Relaxed crystal structures

PdSeS (Pca21), relaxed in r2SCAN:
{"group": "Pca2_1", "cell": {"a": 8.074, "b": 5.737, "c": 5.621}, "sites": [["Pd", "4a", -0.0014, 0.2421, 0], ["S", "4a", 0.0789, 0.1337, 0.3855], ["Se", "4a", 0.088, 0.6355, 0.1025]]}

PdSiSe (Pca21), relaxed in r2SCAN:
{"group": "Pca2_1", "cell": {"a": 5.959, "b": 6.1, "c": 5.898}, "sites": [["Pd", "4a", 0.0182, 0.2306, 0], ["Si", "4a", 0.1091, 0.1249, 0.3851], ["Se", "4a", 0.1157, 0.6404, 0.1052]]}

SrPtS (Cmc21), relaxed in r2SCAN:
{"group": "Cmc2_1", "cell": {"a": 5.808, "b": 6.6, "c": 7.714}, "sites": [["Sr", "4a", 0, 0.1377, 0], ["Pt", "4a", 0, 0.4767, 0.2897], ["S", "4a", 0, 0.3134, 0.5533]]}

SrPdS (Cmcm), relaxed in r2SCAN:
{"group": "Cmcm", "cell": {"a": 5.862, "b": 7.739, "c": 5.941}, "sites": [["Sr", "4c", 0, 0.3459, 0.25], ["Pd", "4a", 0, 0, 0], ["S", "4c", 0, 0.7597, 0.25]]}

AuSiAs (Pca21), relaxed in r2SCAN:
{"group": "Pca2_1", "cell": {"a": 6.909, "b": 5.872, "c": 6.273}, "sites": [["Au", "4a", 0.2126, 0.4765, 0], ["Si", "4a", 0.1542, 0.1238, -0.1622], ["As", "4a", 0.1385, -0.1264, 0.1379]]}

AuSiAs (Pca21), relaxed in r2SCAN:
{"group": "Pca2_1", "cell": {"a": 6.714, "b": 6.59, "c": 6.262}, "sites": [["Au", "4a", 0.0087, 0.5014, -0.248], ["Si", "4a", 0.0864, 0.1644, -0.1915], ["As", "4a", 0.0799, 0.1332, 0.1899]]}

BiRhS (Pca21), relaxed in r2SCAN:
{"group": "Pca2_1", "cell": {"a": 6.202, "b": 6.165, "c": 6.209}, "sites": [["Rh", "4a", 0.017, 0.2232, 0], ["S", "4a", 0.1214, 0.1234, 0.3728], ["Bi", "4a", 0.1223, 0.6348, 0.1178]]}

PdTeS (Pca21), relaxed in r2SCAN:
{"group": "Pca2_1", "cell": {"a": 8.494, "b": 5.993, "c": 5.848}, "sites": [["Pd", "4a", -0.0036, 0.235, 0], ["S", "4a", 0.0767, 0.1266, 0.3744], ["Te", "4a", 0.0933, 0.6308, 0.1007]]}

PdTeS (Pca21), relaxed in PBEsol:
{"group": "Pca2_1", "cell": {"a": 6.024, "b": 5.933, "c": 7.145}, "sites": [["Pd", "4a", 0.0018, 0.2383, 0], ["S", "4a", 0.1275, 0.1308, 0.4253], ["Te", "4a", 0.1123, 0.6397, 0.1258]]}

PdTeS (Pca21), relaxed in r2SCAN:
{"group": "Pca2_1", "cell": {"a": 6.004, "b": 5.849, "c": 8.241}, "sites": [["Pd", "4a", -0.0004, 0.2388, 0], ["S", "4a", 0.1314, 0.1303, 0.4258], ["Te", "4a", 0.1098, 0.6451, 0.1026]]}
